Relaxed structures from a DFT study of a proton bound to O at the 180° domain wall on (10-10) in wurtzite ZnO

They can include metastable forms and reference structures, such as a clean host or a free molecule. Learned potentials proposed many of the starting structures, and made any amorphous part.

The defect with the wall at one place (HO108Zn108, charge +1), relaxed in r2SCAN+rVV10:
217
Lattice="10.3901 0 0 0 9.6779 0 0.0026 1.6118 25.273" pbc="T T T"
O 2.952 2.331 0.989
Zn 4.977 2.33 0.995
O 8.147 2.33 0.981
Zn 10.173 2.33 0.991
O 2.952 5.556 0.988
Zn 4.978 5.556 0.994
O 8.147 5.556 0.98
Zn 10.173 5.556 0.991
O 2.952 8.782 0.989
Zn 4.977 8.783 0.995
O 8.147 8.783 0.982
Zn 10.173 8.782 0.992
O 0.378 0.718 1.904
Zn 2.353 0.717 1.894
O 5.575 0.717 1.905
Zn 7.549 0.717 1.888
O 0.378 3.943 1.904
Zn 2.353 3.944 1.895
O 5.575 3.943 1.904
Zn 7.549 3.943 1.886
O 0.379 7.169 1.904
Zn 2.353 7.169 1.894
O 5.575 7.169 1.904
Zn 7.549 7.169 1.886
O 2.971 0.717 3.77
Zn 4.94 0.717 3.764
O 8.168 0.717 3.764
Zn 10.136 0.717 3.763
O 2.971 3.944 3.771
Zn 4.939 3.943 3.761
O 8.169 3.943 3.762
Zn 10.137 3.943 3.763
O 2.971 7.168 3.771
Zn 4.94 7.17 3.761
O 8.169 7.169 3.762
Zn 10.137 7.169 3.763
O 0.375 2.33 4.695
Zn 2.347 2.331 4.689
O 5.571 2.331 4.692
Zn 7.542 2.331 4.679
O 0.376 5.556 4.695
Zn 2.348 5.556 4.693
O 5.571 5.556 4.69
Zn 7.543 5.556 4.679
O 0.375 8.782 4.695
Zn 2.347 8.782 4.689
O 5.571 8.781 4.692
Zn 7.542 8.781 4.679
Zn 4.941 2.333 6.542
Zn 10.135 2.33 6.546
Zn 4.939 5.556 6.537
Zn 10.139 5.556 6.546
Zn 4.941 8.78 6.542
Zn 10.135 8.782 6.545
O 2.97 2.33 6.565
O 8.164 2.333 6.554
O 2.968 5.556 6.572
O 8.168 5.556 6.553
O 2.97 8.782 6.565
O 8.164 8.779 6.554
O 0.368 0.717 7.491
Zn 2.339 0.717 7.477
O 5.564 0.717 7.48
Zn 7.535 0.717 7.458
O 0.371 3.942 7.489
Zn 2.342 3.94 7.486
O 5.565 3.946 7.484
Zn 7.537 3.947 7.467
O 0.371 7.17 7.489
Zn 2.342 7.173 7.486
O 5.565 7.166 7.484
Zn 7.537 7.166 7.467
Zn 4.909 0.717 9.315
O 8.164 0.717 9.338
Zn 10.135 0.717 9.337
O 8.162 3.949 9.346
Zn 10.136 3.949 9.334
Zn 4.921 3.959 9.323
Zn 4.921 7.152 9.323
O 8.162 7.163 9.346
Zn 10.136 7.162 9.334
O 2.943 0.717 9.362
O 2.951 3.933 9.372
O 2.951 7.179 9.372
O 5.554 2.329 10.245
Zn 7.519 2.331 10.218
O 5.553 8.783 10.245
Zn 7.519 8.781 10.217
O 0.351 2.328 10.302
Zn 2.328 2.32 10.299
O 0.358 5.556 10.29
Zn 2.327 5.556 10.274
O 5.547 5.556 10.293
Zn 7.519 5.556 10.261
O 0.351 8.783 10.302
Zn 2.328 8.792 10.299
O 8.066 2.321 12.134
Zn 4.995 2.426 12.084
Zn 10.014 2.439 12.099
O 8.172 5.556 12.129
Zn 4.994 8.685 12.084
Zn 10.013 8.67 12.099
O 8.065 8.79 12.134
O 2.983 2.308 12.17
O 2.94 5.556 12.155
Zn 4.911 5.556 12.155
Zn 10.15 5.555 12.157
O 2.982 8.804 12.171
H 1.133 10.391 12.644
O 0.234 10.393 13.011
Zn 7.468 10.395 13.04
O 0.333 3.933 13.078
Zn 2.366 3.927 13.059
O 5.54 3.965 13.089
Zn 7.56 3.972 13.064
O 5.539 7.146 13.089
Zn 7.559 7.139 13.065
O 0.334 7.177 13.077
Zn 2.367 7.185 13.059
O 5.343 10.395 13.111
Zn 3.228 10.396 13.276
Zn 0.394 3.947 15.049
O 2.416 3.938 15.018
O 7.625 3.939 15.015
Zn 0.394 7.163 15.049
O 2.416 7.173 15.017
O 7.625 7.171 15.015
Zn 0.498 10.394 15.041
O 2.476 10.395 15.026
O 7.61 10.394 14.978
Zn 5.6 3.948 15.058
Zn 5.599 7.163 15.058
Zn 5.631 10.394 15.127
Zn 8.236 2.324 15.921
O 10.212 2.303 15.916
Zn 3.018 5.556 15.932
Zn 8.213 5.555 15.942
O 10.188 5.555 15.948
Zn 8.236 8.786 15.921
O 10.212 8.807 15.916
O 4.998 2.337 15.959
Zn 3.029 2.365 15.981
O 4.992 5.555 15.954
Zn 3.029 8.746 15.981
O 4.998 8.774 15.959
Zn 0.424 2.327 17.817
O 2.393 2.328 17.816
Zn 5.64 2.335 17.84
O 7.608 2.325 17.778
Zn 0.436 5.555 17.824
O 2.403 5.555 17.797
Zn 5.624 5.555 17.83
O 7.592 5.555 17.799
Zn 0.423 8.783 17.817
O 2.393 8.783 17.816
Zn 5.641 8.775 17.84
O 7.608 8.785 17.778
Zn 3.022 3.948 18.749
O 4.993 3.942 18.738
Zn 8.217 3.941 18.733
O 10.189 3.939 18.724
Zn 3.022 7.163 18.749
O 4.993 7.169 18.738
Zn 8.217 7.17 18.733
O 10.189 7.171 18.724
O 5.001 10.394 18.732
Zn 8.22 10.394 18.736
O 10.19 10.394 18.728
Zn 3.029 10.394 18.752
Zn 0.42 3.941 20.603
O 2.392 3.943 20.598
Zn 5.619 3.943 20.614
O 7.59 3.94 20.586
Zn 0.42 7.169 20.603
O 2.392 7.167 20.598
Zn 5.619 7.167 20.614
O 7.59 7.17 20.586
Zn 0.424 10.394 20.605
O 2.395 10.394 20.6
Zn 5.617 10.394 20.613
O 7.589 10.394 20.587
Zn 3.022 2.331 21.53
O 4.991 2.329 21.525
Zn 8.218 2.329 21.522
O 10.186 2.328 21.52
Zn 3.022 5.555 21.53
O 4.991 5.555 21.527
Zn 8.217 5.555 21.518
O 10.185 5.555 21.517
Zn 3.023 8.78 21.53
O 4.991 8.781 21.525
Zn 8.218 8.782 21.522
O 10.186 8.781 21.52
Zn 0.414 2.329 23.398
O 2.388 2.329 23.387
Zn 5.609 2.329 23.403
O 7.584 2.329 23.379
Zn 0.413 5.555 23.396
O 2.387 5.555 23.387
Zn 5.61 5.555 23.404
O 7.584 5.555 23.377
Zn 0.414 8.781 23.398
O 2.388 8.781 23.387
Zn 5.609 8.781 23.403
O 7.584 8.781 23.379
Zn 2.982 3.943 24.301
O 5.009 3.942 24.306
Zn 8.18 3.942 24.293
O 10.205 3.942 24.301
Zn 2.982 7.168 24.3
O 5.009 7.168 24.305
Zn 8.18 7.168 24.292
O 10.205 7.168 24.301
Zn 2.983 10.394 24.3
O 5.009 10.394 24.305
Zn 8.18 10.394 24.294
O 10.205 10.394 24.302

The defect with the wall at one place (HO108Zn108, charge +1), relaxed in r2SCAN+rVV10:
217
Lattice="10.3901 0 0 0 9.6779 0 0.0026 1.6118 25.273" pbc="T T T"
O 2.951 2.329 0.983
Zn 4.976 2.328 0.996
O 8.148 2.329 0.985
Zn 10.173 2.329 0.996
O 2.952 5.556 0.984
Zn 4.977 5.556 0.996
O 8.148 5.556 0.985
Zn 10.173 5.556 0.996
O 2.952 8.782 0.983
Zn 4.977 8.783 0.994
O 8.148 8.782 0.984
Zn 10.173 8.782 0.995
O 0.379 0.716 1.906
Zn 2.352 0.716 1.888
O 5.574 0.716 1.905
Zn 7.547 0.717 1.889
O 0.378 3.942 1.905
Zn 2.352 3.942 1.887
O 5.574 3.942 1.902
Zn 7.548 3.942 1.887
O 0.379 7.169 1.906
Zn 2.352 7.169 1.887
O 5.574 7.17 1.903
Zn 7.548 7.169 1.887
O 2.969 0.717 3.765
Zn 4.937 0.717 3.762
O 8.164 0.717 3.765
Zn 10.132 0.717 3.763
O 2.969 3.942 3.764
Zn 4.937 3.941 3.759
O 8.165 3.942 3.763
Zn 10.133 3.942 3.763
O 2.969 7.169 3.764
Zn 4.937 7.17 3.759
O 8.165 7.169 3.763
Zn 10.133 7.169 3.763
O 0.371 2.329 4.694
Zn 2.342 2.33 4.681
O 5.567 2.33 4.689
Zn 7.538 2.33 4.68
O 0.372 5.556 4.691
Zn 2.343 5.556 4.679
O 5.568 5.556 4.684
Zn 7.539 5.556 4.678
O 0.371 8.782 4.694
Zn 2.342 8.782 4.681
O 5.567 8.781 4.689
Zn 7.538 8.781 4.68
Zn 4.934 2.332 6.538
Zn 10.128 2.329 6.543
Zn 4.933 5.555 6.529
Zn 10.131 5.556 6.54
Zn 4.934 8.78 6.538
Zn 10.128 8.782 6.543
O 2.964 2.329 6.556
O 8.158 2.331 6.555
O 2.963 5.556 6.554
O 8.161 5.556 6.552
O 2.964 8.782 6.556
O 8.158 8.78 6.556
O 0.362 0.717 7.488
Zn 2.333 0.717 7.466
O 5.555 0.717 7.477
Zn 7.526 0.717 7.461
O 0.363 3.942 7.484
Zn 2.333 3.943 7.467
O 5.559 3.947 7.475
Zn 7.53 3.946 7.467
O 0.363 7.169 7.484
Zn 2.333 7.168 7.467
O 5.559 7.164 7.475
Zn 7.53 7.165 7.467
Zn 4.904 0.716 9.314
O 8.153 0.717 9.339
Zn 10.123 0.716 9.331
O 2.945 3.941 9.349
O 8.151 3.948 9.346
Zn 4.914 3.96 9.313
Zn 10.122 3.952 9.326
O 2.945 7.17 9.348
Zn 4.914 7.151 9.313
O 8.151 7.162 9.346
Zn 10.122 7.159 9.326
O 2.936 0.717 9.354
O 5.549 2.333 10.236
Zn 7.517 2.33 10.23
O 5.548 8.778 10.236
Zn 7.517 8.781 10.231
O 0.337 2.33 10.294
Zn 2.311 2.332 10.263
O 0.35 5.555 10.286
Zn 2.321 5.556 10.266
O 5.54 5.555 10.287
Zn 7.514 5.555 10.269
O 0.337 8.781 10.294
Zn 2.311 8.78 10.262
O 8.052 2.322 12.144
O 2.985 2.359 12.124
Zn 5.008 2.437 12.077
Zn 10.004 2.425 12.089
O 2.929 5.556 12.143
Zn 4.897 5.555 12.138
O 8.154 5.556 12.136
Zn 10.126 5.556 12.143
Zn 5.008 8.675 12.077
Zn 10.004 8.686 12.089
O 2.984 8.752 12.123
O 8.052 8.789 12.144
O 0.338 3.93 13.08
Zn 2.307 3.945 13.071
O 5.55 3.973 13.103
Zn 7.516 3.971 13.088
O 5.55 7.138 13.103
Zn 7.516 7.139 13.088
O 0.338 7.18 13.08
Zn 2.308 7.167 13.072
O 0.108 10.394 13.085
H 1.074 10.394 13.077
Zn 3.15 10.395 13.074
O 5.389 10.394 13.085
Zn 7.418 10.394 13.076
O 2.951 3.938 14.925
O 8.165 3.949 14.935
O 2.951 7.173 14.925
O 8.165 7.162 14.935
O 8.072 10.394 14.93
Zn 10.137 3.949 14.97
Zn 4.923 3.956 14.976
Zn 4.923 7.155 14.976
Zn 10.137 7.161 14.97
O 2.995 10.395 14.974
Zn 5.014 10.395 15.101
Zn 10.026 10.394 15.089
O 0.336 2.326 15.868
Zn 2.364 2.34 15.861
O 5.546 2.365 15.898
Zn 7.568 2.36 15.876
O 0.355 5.555 15.866
Zn 2.379 5.556 15.857
O 5.542 5.556 15.879
Zn 7.568 5.555 15.868
O 5.546 8.746 15.898
O 0.337 8.785 15.868
Zn 2.364 8.771 15.861
Zn 7.568 8.751 15.876
O 2.422 2.33 17.809
O 7.63 2.33 17.821
Zn 0.406 5.555 17.842
O 2.429 5.555 17.806
O 7.618 5.555 17.817
O 2.423 8.78 17.809
O 7.63 8.779 17.821
Zn 0.404 2.335 17.856
Zn 5.609 2.34 17.879
Zn 5.593 5.555 17.851
Zn 0.404 8.774 17.856
Zn 5.609 8.77 17.878
Zn 3.023 3.944 18.734
Zn 8.223 3.948 18.742
O 10.195 3.947 18.743
Zn 3.023 7.167 18.734
Zn 8.223 7.162 18.742
O 10.195 7.163 18.743
Zn 3.025 10.394 18.729
O 4.999 10.394 18.742
Zn 8.225 10.394 18.742
O 10.197 10.394 18.738
O 4.996 3.948 18.756
O 4.995 7.162 18.756
Zn 0.436 3.943 20.622
O 2.403 3.942 20.594
Zn 5.631 3.945 20.63
O 7.599 3.942 20.6
Zn 0.436 7.166 20.622
O 2.403 7.168 20.594
Zn 5.631 7.165 20.63
O 7.599 7.167 20.6
Zn 0.438 10.393 20.618
O 2.406 10.394 20.59
Zn 5.629 10.394 20.624
O 7.597 10.394 20.598
Zn 3.03 2.329 21.523
O 4.998 2.329 21.529
Zn 8.227 2.329 21.527
O 10.195 2.328 21.525
Zn 3.029 5.555 21.526
O 4.997 5.555 21.537
Zn 8.227 5.555 21.531
O 10.194 5.555 21.53
Zn 3.03 8.781 21.523
O 4.999 8.781 21.529
Zn 8.227 8.781 21.527
O 10.195 8.782 21.526
Zn 0.421 2.328 23.404
O 2.394 2.328 23.381
Zn 5.616 2.328 23.407
O 7.59 2.329 23.384
Zn 0.421 5.555 23.409
O 2.394 5.555 23.384
Zn 5.616 5.555 23.413
O 7.59 5.555 23.388
Zn 0.421 8.781 23.405
O 2.394 8.781 23.381
Zn 5.616 8.781 23.407
O 7.59 8.781 23.385
Zn 2.988 3.941 24.295
O 5.014 3.94 24.308
Zn 8.184 3.941 24.298
O 10.21 3.94 24.307
Zn 2.989 7.169 24.296
O 5.014 7.169 24.308
Zn 8.185 7.169 24.297
O 10.21 7.169 24.307
Zn 2.989 10.394 24.295
O 5.014 10.394 24.307
Zn 8.184 10.394 24.297
O 10.21 10.394 24.306
